Relaxed crystal structures

TlBa2SbTe4 (C2/m), relaxed in r2SCAN+rVV10:
{"group": "C2/m", "cell": {"a": 15.42, "b": 4.71, "c": 8.604, "beta": 103.07}, "sites": [["Sb", "2a", 0, 0, 0], ["Tl", "2d", 0, 0.5, 0.5], ["Ba", "4i", 0.2324, 0, 0.7365], ["Te", "4i", 0.1221, 0, 0.3393], ["Te", "4i", 0.6113, 0, 0.9042]]}

Ba2AuSbO3 (P3m1), relaxed in r2SCAN+rVV10:
{"group": "P3m1", "cell": {"a": 5.898, "c": 6.184}, "sites": [["Sb", "1a", 0, 0, 0], ["O", "3d", 0.1613, 0.8387, 0.8387], ["Ba", "1c", "2/3", "1/3", 0.8639], ["Ba", "1b", "1/3", "2/3", 0.5564], ["Au", "1c", "2/3", "1/3", 0.365]]}

KBaPtSb (Ama2), relaxed in PBEsol:
{"group": "Ama2", "cell": {"a": 6.093, "b": 7.681, "c": 10.242}, "sites": [["Pt", "4a", 0, 0, 0], ["Sb", "4b", 0.25, 0.2816, -0.0116], ["Ba", "4b", 0.25, 0.6903, 0.153], ["K", "4b", 0.25, 0.6667, 0.8115]]}

BaPtSbH (P3m1), relaxed in PBEsol:
{"group": "P3m1", "cell": {"a": 4.58, "c": 4.876}, "sites": [["Ba", "1a", 0, 0, 0], ["Pt", "1b", "1/3", "2/3", 0.5435], ["Sb", "1c", "2/3", "1/3", 0.4798], ["H", "1b", "1/3", "2/3", 0.8794]]}

BaLaSbO (P4/nmm), relaxed in r2SCAN+rVV10:
{"group": "P4/nmm", "origin": 2, "cell": {"a": 4.858, "c": 9.714}, "sites": [["La", "2a", 0.75, 0.25, 0], ["Ba", "2c", 0.25, 0.25, 0.3436], ["Sb", "2c", 0.25, 0.25, 0.7295], ["O", "2c", 0.25, 0.25, 0.0684]]}

BaAgSb (P63/mmc), relaxed in r2SCAN+rVV10:
{"group": "P6_3/mmc", "cell": {"a": 4.842, "c": 9.206}, "sites": [["Ba", "2a", 0, 0, 0], ["Sb", "2c", "1/3", "2/3", 0.25], ["Ag", "2d", "1/3", "2/3", 0.75]]}
